Relaxed structures: Sc2AuGa3

In Sc2AuGa3, every Au atom was replaced by Li, Pd or Pt. Each began in the structure of Sc2AuGa3, and the atoms and the lattice relaxed within its symmetry.

Sc2AuGa3 (P3m1), relaxed in LDA (GPAW):
{"group": "P3m1", "cell": {"a": 4.277, "c": 6.585}, "sites": [["Au", "1b", "1/3", "2/3", 0.1888], ["Ga", "1b", "1/3", "2/3", 0.7797], ["Ga", "1c", "2/3", "1/3", 0.2715], ["Ga", "1c", "2/3", "1/3", 0.6841], ["Sc", "1a", 0, 0, 0.4781], ["Sc", "1a", 0, 0, 0.9948]]}

Sc2LiGa3 (P3m1), relaxed in PBEsol (our DFT code):
{"group": "P3m1", "cell": {"a": 4.272, "c": 6.584}, "sites": [["Ga", "1b", "1/3", "2/3", 0.7833], ["Ga", "1c", "2/3", "1/3", 0.2532], ["Ga", "1c", "2/3", "1/3", 0.6818], ["Li", "1b", "1/3", "2/3", 0.2089], ["Sc", "1a", 0, 0, 0.4746], ["Sc", "1a", 0, 0, 0.9953]]}

Sc2LiGa3 (P3m1), relaxed in r2SCAN+SOC (our DFT code):
{"group": "P3m1", "cell": {"a": 4.288, "c": 6.703}, "sites": [["Ga", "1b", "1/3", "2/3", 0.7852], ["Ga", "1c", "2/3", "1/3", 0.2573], ["Ga", "1c", "2/3", "1/3", 0.6777], ["Li", "1b", "1/3", "2/3", 0.2054], ["Sc", "1a", 0, 0, 0.4736], ["Sc", "1a", 0, 0, 0.9977]]}

Sc2LiGa3 (P3m1), relaxed in HISS (our DFT code):
{"group": "P3m1", "cell": {"a": 4.293, "c": 6.682}, "sites": [["Ga", "1b", "1/3", "2/3", 0.7835], ["Ga", "1c", "2/3", "1/3", 0.2569], ["Ga", "1c", "2/3", "1/3", 0.6778], ["Li", "1b", "1/3", "2/3", 0.2071], ["Sc", "1a", 0, 0, 0.4722], ["Sc", "1a", 0, 0, 0.9995]]}

Sc2PdGa3 (P3m1), relaxed in PBEsol (our DFT code) (doubtful: two programs disagree under PBEsol):
{"group": "P3m1", "cell": {"a": 4.292, "c": 6.549}, "sites": [["Ga", "1b", "1/3", "2/3", 0.7844], ["Ga", "1c", "2/3", "1/3", 0.2568], ["Ga", "1c", "2/3", "1/3", 0.6842], ["Pd", "1b", "1/3", "2/3", 0.1977], ["Sc", "1a", 0, 0, 0.0018], ["Sc", "1a", 0, 0, 0.4722]]}

Sc2PdGa3 (P3m1), relaxed in r2SCAN+SOC (our DFT code):
{"group": "P3m1", "cell": {"a": 4.267, "c": 6.844}, "sites": [["Ga", "1b", "1/3", "2/3", 0.7884], ["Ga", "1c", "2/3", "1/3", 0.2637], ["Ga", "1c", "2/3", "1/3", 0.6811], ["Pd", "1b", "1/3", "2/3", 0.1868], ["Sc", "1a", 0, 0, 0.0031], ["Sc", "1a", 0, 0, 0.4738]]}

Sc2PdGa3 (P3m1), relaxed in OFR2 (VASP):
{"group": "P3m1", "cell": {"a": 4.244, "c": 6.795}, "sites": [["Ga", "1b", "1/3", "2/3", 0.7885], ["Ga", "1c", "2/3", "1/3", 0.2644], ["Ga", "1c", "2/3", "1/3", 0.681], ["Pd", "1b", "1/3", "2/3", 0.1865], ["Sc", "1a", 0, 0, 0.0024], ["Sc", "1a", 0, 0, 0.4742]]}

Sc2PdGa3 (P3m1), relaxed in HISS (our DFT code):
{"group": "P3m1", "cell": {"a": 4.26, "c": 6.869}, "sites": [["Ga", "1b", "1/3", "2/3", 0.7878], ["Ga", "1c", "2/3", "1/3", 0.2633], ["Ga", "1c", "2/3", "1/3", 0.6818], ["Pd", "1b", "1/3", "2/3", 0.1865], ["Sc", "1a", 0, 0, 0.0041], ["Sc", "1a", 0, 0, 0.4736]]}

Sc2PtGa3 (P3m1), relaxed in PBEsol (our DFT code) (doubtful: two programs disagree under PBEsol):
{"group": "P3m1", "cell": {"a": 4.301, "c": 6.51}, "sites": [["Ga", "1b", "1/3", "2/3", 0.7845], ["Ga", "1c", "2/3", "1/3", 0.2569], ["Ga", "1c", "2/3", "1/3", 0.6838], ["Pt", "1b", "1/3", "2/3", 0.1983], ["Sc", "1a", 0, 0, 0.0031], ["Sc", "1a", 0, 0, 0.4704]]}

Sc2PtGa3 (P3m1), relaxed in LDA (GPAW):
{"group": "P3m1", "cell": {"a": 4.269, "c": 6.43}, "sites": [["Ga", "1b", "1/3", "2/3", 0.7847], ["Ga", "1c", "2/3", "1/3", 0.2572], ["Ga", "1c", "2/3", "1/3", 0.6832], ["Pt", "1b", "1/3", "2/3", 0.1978], ["Sc", "1a", 0, 0, 0.0029], ["Sc", "1a", 0, 0, 0.4711]]}

Sc2PtGa3 (P3m1), relaxed in r2SCAN+SOC (our DFT code):
{"group": "P3m1", "cell": {"a": 4.283, "c": 6.758}, "sites": [["Ga", "1b", "1/3", "2/3", 0.7897], ["Ga", "1c", "2/3", "1/3", 0.2613], ["Ga", "1c", "2/3", "1/3", 0.6818], ["Pt", "1b", "1/3", "2/3", 0.1898], ["Sc", "1a", 0, 0, 0.0039], ["Sc", "1a", 0, 0, 0.4705]]}

Sc2PtGa3 (P3m1), relaxed in OFR2 (VASP):
{"group": "P3m1", "cell": {"a": 4.266, "c": 6.707}, "sites": [["Ga", "1b", "1/3", "2/3", 0.7892], ["Ga", "1c", "2/3", "1/3", 0.2619], ["Ga", "1c", "2/3", "1/3", 0.6816], ["Pt", "1b", "1/3", "2/3", 0.19], ["Sc", "1a", 0, 0, 0.0031], ["Sc", "1a", 0, 0, 0.4713]]}

Sc2PtGa3 (P3m1), relaxed in HSE06 (our DFT code):
{"group": "P3m1", "cell": {"a": 4.29, "c": 6.795}, "sites": [["Ga", "1b", "1/3", "2/3", 0.7912], ["Ga", "1c", "2/3", "1/3", 0.2603], ["Ga", "1c", "2/3", "1/3", 0.6819], ["Pt", "1b", "1/3", "2/3", 0.1882], ["Sc", "1a", 0, 0, 0.004], ["Sc", "1a", 0, 0, 0.4714]]}

Sc2PtGa3 (P3m1), relaxed in HISS (our DFT code):
{"group": "P3m1", "cell": {"a": 4.269, "c": 6.802}, "sites": [["Ga", "1b", "1/3", "2/3", 0.7913], ["Ga", "1c", "2/3", "1/3", 0.261], ["Ga", "1c", "2/3", "1/3", 0.6824], ["Pt", "1b", "1/3", "2/3", 0.1879], ["Sc", "1a", 0, 0, 0.0036], ["Sc", "1a", 0, 0, 0.4708]]}
